Relaxed surfaces of FeW (P63/mmc)

Miller indices refer to the conventional cell with roughly a = 4.8 Å, c = 8.1 Å. A slab's termination, or an adsorbate's site, needn't be the most stable one. Unless it was free, the lattice is the bulk crystal's, which may come from another functional.

A (0001) slab (12 Fe and 12 W atoms, net moment 1.3 μB), relaxed in r2SCAN with the first 8 atoms held:
24
Lattice="4.8316 0 0 -2.4158 4.1843 0 0 0 29.4165" pbc="T T F"
W 0 0 11.894
W 0 2.79 12.428
Fe 1.252 0.723 13.924
Fe 3.58 0.723 13.924
Fe 2.416 2.739 13.924
W 0 2.79 15.492
W 0 0 15.955
W 2.416 1.395 16.419
W 0 0 7.667
W 0 2.79 7.668
W 2.416 1.395 8.397
Fe 0 1.42 9.854
Fe -1.186 3.474 9.854
Fe 1.186 3.474 9.854
W 2.416 1.395 11.428
Fe 0 1.443 17.993
Fe -1.166 3.463 17.993
Fe 1.166 3.463 17.993
W 2.416 1.395 19.463
W 0 0 20.052
W 0 2.79 20.512
Fe 1.238 0.715 22.056
Fe 3.594 0.715 22.056
Fe 2.416 2.755 22.056

A (0001) slab (12 Fe and 12 W atoms, net moment 1.5 μB), relaxed in r2SCAN with the first 8 atoms held:
24
Lattice="4.8316 0 0 -2.4158 4.1843 0 0 0 29.4882" pbc="T T F"
W 0 0 11.965
W 2.416 1.395 12.428
Fe 0 1.445 13.996
Fe -1.164 3.462 13.996
Fe 1.164 3.462 13.996
W 2.416 1.395 15.492
W 0 0 16.026
W 0 2.79 16.56
W 0 0 7.721
W 2.416 1.395 7.699
W 0 2.79 8.457
Fe 1.227 0.708 9.905
Fe 3.605 0.708 9.905
Fe 2.416 2.768 9.905
W 0 2.79 11.524
Fe 1.249 0.721 18.068
Fe 3.583 0.721 18.068
Fe 2.416 2.742 18.068
W 0 2.79 19.519
W 0 0 20.141
W 2.416 1.395 20.509
Fe 0 1.424 22.148
Fe -1.183 3.472 22.148
Fe 1.183 3.472 22.148

A (10-10) slab (36 Fe and 36 W atoms), relaxed in r2SCAN:
72
Lattice="4.8316 0 0 0 16.2443 0 0 0 25.9995" pbc="T T F"
Fe 2.416 6.136 7.209
Fe 2.416 14.258 7.209
W 0 4.66 7.756
W 0 7.568 7.784
W 0 12.782 7.756
W 0 15.691 7.784
Fe 1.128 2.064 7.948
Fe 3.704 2.064 7.948
Fe 1.128 10.186 7.948
Fe 3.704 10.186 7.948
W 2.416 0.035 8.689
W 2.416 4.087 8.706
W 2.416 8.157 8.689
W 2.416 12.209 8.706
Fe 1.2 6.113 9.626
Fe 3.632 6.113 9.626
Fe 1.2 14.235 9.626
Fe 3.632 14.235 9.626
W 0 0.556 10.199
Fe 2.416 2.057 10.181
W 0 3.585 10.207
W 0 8.679 10.199
Fe 2.416 10.179 10.181
W 0 11.707 10.207
W 2.416 4.536 11.592
Fe 0 6.1 11.618
W 2.416 7.621 11.573
W 2.416 12.658 11.592
Fe 0 14.222 11.618
W 2.416 15.743 11.573
Fe 1.262 2.034 12.242
Fe 3.57 2.034 12.242
Fe 1.262 10.156 12.242
Fe 3.57 10.156 12.242
W 0 0 13
W 0 4.061 13
W 0 8.122 13
W 0 12.183 13
Fe 1.262 6.088 13.757
Fe 3.57 6.088 13.757
Fe 1.262 14.21 13.757
Fe 3.57 14.21 13.757
W 2.416 0.501 14.426
Fe 0 2.022 14.382
W 2.416 3.586 14.407
W 2.416 8.623 14.426
Fe 0 10.144 14.382
W 2.416 11.708 14.407
W 0 4.537 15.793
Fe 2.416 6.065 15.819
W 0 7.566 15.801
W 0 12.66 15.793
Fe 2.416 14.187 15.819
W 0 15.688 15.801
Fe 1.2 2.009 16.373
Fe 3.632 2.009 16.373
Fe 1.2 10.131 16.373
Fe 3.632 10.131 16.373
W 2.416 4.035 17.294
W 2.416 8.087 17.31
W 2.416 12.157 17.294
W 2.416 16.209 17.31
Fe 1.128 6.058 18.051
Fe 3.704 6.058 18.051
Fe 1.128 14.18 18.051
Fe 3.704 14.18 18.051
W 0 0.554 18.215
W 0 3.463 18.244
W 0 8.676 18.215
W 0 11.585 18.244
Fe 2.416 1.986 18.79
Fe 2.416 10.108 18.79

A (10-11) slab (36 Fe and 36 W atoms, net moment 0.2 μB), relaxed in r2SCAN:
72
Lattice="4.8316 0 0 0 18.2732 0 0 0 25.8991" pbc="T T F"
Fe 1.144 0.129 7.643
Fe 3.688 0.129 7.643
Fe 1.284 9.232 7.624
Fe 3.548 9.232 7.624
W 0 6.784 7.71
W 0 2.77 8.518
W 2.416 11.743 8.494
Fe 2.416 4.373 8.708
Fe 0 13.514 8.691
W 2.416 7.115 8.975
W 0 16.262 9.039
W 2.416 1.713 9.071
W 0 10.905 9.057
Fe 2.416 17.399 9.413
Fe 0 8.38 9.515
W 0 5.42 9.738
W 2.416 14.69 9.666
W 0 0.677 10.271
W 2.416 9.807 10.285
Fe 1.195 3.123 10.825
Fe 3.637 3.123 10.825
Fe 1.236 12.308 10.79
Fe 3.596 12.308 10.79
W 0 14.454 11.015
W 2.416 5.264 11.083
Fe 1.155 7.448 11.401
Fe 3.676 7.448 11.401
Fe 1.265 16.624 11.369
Fe 3.566 16.624 11.369
W 2.416 0.835 11.896
W 0 9.992 11.879
Fe 0 2.246 12.645
W 0 5.11 12.643
Fe 2.416 11.396 12.608
W 2.416 14.3 12.551
W 2.416 8.914 12.95
W 0 18.051 12.95
W 2.416 3.528 13.348
Fe 2.416 6.432 13.292
W 0 12.718 13.257
Fe 0 15.582 13.254
W 0 7.836 14.02
W 2.416 16.993 14.003
Fe 1.265 1.205 14.53
Fe 3.566 1.205 14.53
Fe 1.155 10.38 14.499
Fe 3.676 10.38 14.499
W 2.416 12.565 14.816
W 0 3.374 14.884
Fe 1.236 5.52 15.109
Fe 3.596 5.52 15.109
Fe 1.195 14.705 15.074
Fe 3.637 14.705 15.074
W 2.416 8.021 15.614
W 0 17.152 15.628
W 2.416 3.138 16.233
W 0 12.409 16.161
Fe 0 9.448 16.384
Fe 2.416 0.43 16.486
W 0 6.923 16.842
W 2.416 16.116 16.828
W 0 1.566 16.86
W 2.416 10.713 16.924
Fe 0 4.314 17.208
Fe 2.416 13.455 17.192
W 2.416 6.085 17.405
W 0 15.058 17.381
W 0 11.044 18.189
Fe 1.284 8.596 18.275
Fe 3.548 8.596 18.275
Fe 1.144 17.7 18.256
Fe 3.688 17.7 18.256

A (10-12) slab (48 Fe and 48 W atoms, net moment 2.2 μB), relaxed in r2SCAN:
96
Lattice="4.8316 0 0 0 23.3241 0 0 0 26.6018" pbc="T T F"
W 2.416 17.269 7.841
Fe 1.22 0.861 7.852
Fe 3.611 0.861 7.852
Fe 1.179 12.637 7.876
Fe 3.653 12.637 7.876
W 0 15.152 7.975
Fe 0 17.978 8.312
Fe 0 6.457 8.469
W 2.416 10.291 8.715
W 2.416 14.684 8.727
W 0 20.388 8.736
W 2.416 21.859 8.659
W 0 8.792 8.827
W 2.416 2.714 8.959
Fe 0 11.224 9.347
Fe 0 22.866 9.304
W 2.416 7.622 9.647
W 2.416 19.203 9.571
Fe 1.179 4.919 9.814
Fe 3.652 4.919 9.814
Fe 1.156 16.613 9.923
Fe 3.676 16.613 9.923
W 0 2.399 10.27
W 0 14.017 10.294
W 2.416 0.633 10.529
W 2.416 12.39 10.496
Fe 1.225 9.732 10.932
Fe 3.606 9.732 10.932
Fe 1.214 21.342 10.884
Fe 3.618 21.342 10.884
W 0 18.846 11.214
W 0 7.231 11.286
Fe 2.416 15.016 11.328
Fe 2.416 3.395 11.36
W 0 0.012 11.799
W 2.416 5.845 11.791
W 0 11.689 11.839
W 2.416 17.475 11.868
Fe 2.416 8.292 12.346
Fe 2.416 19.937 12.305
W 0 4.519 12.502
W 0 16.142 12.469
Fe 1.245 1.95 12.797
Fe 3.587 1.95 12.797
Fe 1.261 13.605 12.81
Fe 3.571 13.605 12.81
W 2.416 11.034 13.203
W 2.416 22.657 13.17
W 0 9.327 13.432
W 0 20.949 13.399
Fe 1.171 6.709 13.805
Fe 3.661 6.709 13.805
Fe 1.155 18.378 13.792
Fe 3.676 18.378 13.792
W 2.416 4.141 14.1
W 2.416 15.842 14.132
Fe 0 0.367 14.255
Fe 0 12.046 14.297
W 0 14.508 14.734
W 0 2.814 14.811
W 2.416 8.647 14.802
W 2.416 20.294 14.763
Fe 0 5.265 15.242
W 2.416 1.428 15.316
Fe 0 16.967 15.274
W 2.416 13.137 15.388
Fe 1.202 10.641 15.718
Fe 3.629 10.641 15.718
Fe 1.19 22.251 15.67
Fe 3.641 22.251 15.67
W 0 8.026 16.073
W 0 19.593 16.106
W 2.416 6.261 16.332
W 2.416 17.966 16.308
Fe 1.26 15.371 16.679
Fe 3.571 15.371 16.679
Fe 1.236 3.74 16.788
Fe 3.595 3.74 16.788
W 0 1.037 16.955
W 0 12.781 17.031
Fe 2.416 9.118 17.298
Fe 2.416 20.759 17.255
W 0 5.946 17.643
W 2.416 23.191 17.774
W 0 10.125 17.943
W 2.416 11.596 17.866
W 0 17.299 17.875
W 0 21.692 17.887
Fe 2.416 2.202 18.133
Fe 2.416 14.006 18.29
W 2.416 16.831 18.627
Fe 1.237 19.347 18.725
Fe 3.595 19.347 18.725
Fe 1.195 7.799 18.75
Fe 3.636 7.799 18.75
W 0 14.714 18.761

A (20-21) slab (36 Fe and 36 W atoms, net moment 0.3 μB), relaxed in r2SCAN with the first 26 atoms held:
72
Lattice="4.8316 0 0 2.4158 16.7745 0 0 0 26.4253" pbc="T T F"
W 4.832 11.798 10.951
W 2.416 8.035 11.422
W 4.832 3.685 11.742
Fe 1.164 1.102 11.771
Fe 3.668 1.102 11.771
Fe 4.832 9.471 11.844
W 4.832 15.731 11.964
Fe 2.416 5.216 12.084
W 2.416 11.002 12.186
Fe 3.58 13.585 12.158
Fe 6.083 13.585 12.158
W 4.832 6.652 12.506
W 2.416 2.889 12.977
W 2.416 15.9 13.448
Fe 3.668 8.968 13.797
Fe 5.996 8.968 13.797
W 4.832 11.551 13.768
Fe 2.416 0.562 13.87
W 2.416 6.822 13.99
Fe 2.416 13.082 14.11
W 4.832 2.092 14.212
Fe 1.164 4.675 14.184
Fe 3.668 4.675 14.184
W 4.832 14.518 14.532
W 2.416 10.754 15.003
W 4.832 6.991 15.474
Fe 1.282 2.1 7.703
Fe 3.55 2.1 7.703
W 4.832 9.103 7.695
Fe 2.416 10.552 7.671
Fe 4.832 6.402 7.837
W 2.416 4.825 7.999
Fe 3.593 14.333 8
Fe 6.07 14.333 8
W 2.416 16.557 8.118
W 4.832 11.928 8.357
W 2.416 7.783 8.524
W 4.832 3.982 8.768
W 2.416 0.224 9.399
W 2.416 12.604 9.689
Fe 4.832 1.663 9.789
Fe 3.551 10.009 9.772
Fe 6.112 10.009 9.772
W 4.832 7.822 9.925
Fe 4.832 14.175 10
W 2.416 3.16 10.148
Fe 1.236 5.702 10.155
Fe 3.596 5.702 10.155
W 2.416 15.558 10.459
Fe 1.234 0.083 15.793
Fe 3.598 0.083 15.793
W 2.416 2.62 15.801
Fe 2.416 8.417 15.904
W 2.416 14.738 16.016
Fe 4.832 4.098 16.16
W 4.832 9.948 16.233
Fe 3.682 12.542 16.181
Fe 5.981 12.542 16.181
W 2.416 5.549 16.565
W 4.832 1.792 17.18
W 4.832 14.825 17.422
W 2.416 10.609 17.748
W 4.832 5.925 17.857
Fe 1.236 8.044 17.877
Fe 3.595 8.044 17.877
W 2.416 0.964 17.957
Fe 2.416 16.148 18.114
Fe 1.286 3.641 18.275
Fe 3.546 3.641 18.275
Fe 4.832 12.267 18.261
W 2.416 13.438 18.264
W 4.832 9.954 18.831

A (20-23) slab (48 Fe and 48 W atoms, net moment 2.2 μB), relaxed in r2SCAN with the first 36 atoms held:
96
Lattice="4.8316 0 0 2.4158 20.5293 0 0 0 27.5396" pbc="T T F"
Fe 1.252 2.048 11.576
Fe 3.58 2.048 11.576
Fe 4.832 12.266 11.636
W 4.832 14.757 11.734
Fe 4.832 17.248 11.832
Fe 1.164 6.937 11.892
Fe 3.668 6.937 11.892
W 4.832 20.099 12.336
W 2.416 4.433 12.569
W 2.416 8.985 12.562
W 2.416 13.538 12.554
W 2.416 18.401 12.787
Fe 3.668 11.034 13.231
Fe 5.996 11.034 13.231
Fe 4.832 0.723 13.291
W 4.832 3.213 13.389
Fe 4.832 5.704 13.488
Fe 3.58 15.922 13.548
Fe 6.083 15.922 13.548
W 4.832 8.555 13.992
W 2.416 1.994 14.21
W 4.832 13.418 14.225
W 4.832 17.971 14.217
W 2.416 6.857 14.442
Fe 2.416 9.708 14.947
Fe 3.58 20.019 14.887
Fe 6.083 20.019 14.887
W 2.416 12.199 15.045
Fe 2.416 14.69 15.143
Fe 1.252 4.379 15.203
Fe 3.58 4.379 15.203
W 2.416 17.54 15.647
W 4.832 1.874 15.88
W 4.832 6.427 15.873
W 4.832 10.979 15.865
W 4.832 15.843 16.098
W 2.416 2.108 7.797
W 4.832 13.968 7.845
W 2.416 7.074 7.979
W 4.832 18.688 8.016
Fe 1.162 4.531 8.174
Fe 3.67 4.531 8.174
W 2.416 11.953 8.238
Fe 2.416 14.905 8.244
W 2.416 17.355 8.258
Fe 2.416 20.074 8.329
Fe 1.204 9.414 8.42
Fe 3.628 9.414 8.42
W 4.832 2.211 9.11
W 4.832 11.504 9.113
W 4.832 16.174 9.226
W 4.832 7.053 9.323
W 2.416 0.389 9.568
Fe 2.416 3.242 9.901
Fe 3.573 13.621 9.957
Fe 6.091 13.621 9.957
W 2.416 5.728 10.072
Fe 2.416 8.314 10.172
Fe 3.622 18.457 10.229
Fe 6.041 18.457 10.229
W 2.416 11.096 10.683
W 4.832 4.559 10.91
W 2.416 16.017 10.93
W 2.416 20.51 10.863
W 4.832 9.486 11.084
Fe 1.227 8.507 16.54
Fe 3.605 8.507 16.54
Fe 4.832 18.622 16.625
W 2.416 0.635 16.746
Fe 2.416 3.148 16.812
Fe 3.676 13.334 16.825
Fe 5.988 13.334 16.825
W 2.416 6.006 17.299
W 2.416 10.835 17.498
W 2.416 15.431 17.511
W 2.416 19.864 17.476
W 4.832 4.288 17.764
Fe 4.832 7.149 18.285
Fe 3.683 17.426 18.354
Fe 5.98 17.426 18.354
W 4.832 9.665 18.494
Fe 1.178 1.9 18.572
Fe 3.654 1.9 18.572
Fe 4.832 12.23 18.61
W 4.832 14.893 18.751
W 2.416 8.44 18.952
W 2.416 4.177 19.115
W 4.832 19.908 19.056
W 2.416 13.222 19.154
Fe 2.416 15.736 19.949
W 2.416 18.889 19.858
Fe 1.232 6.197 19.971
Fe 3.6 6.197 19.971
Fe 4.832 0.676 20.201
Fe 3.559 10.948 20.204
Fe 6.104 10.948 20.204
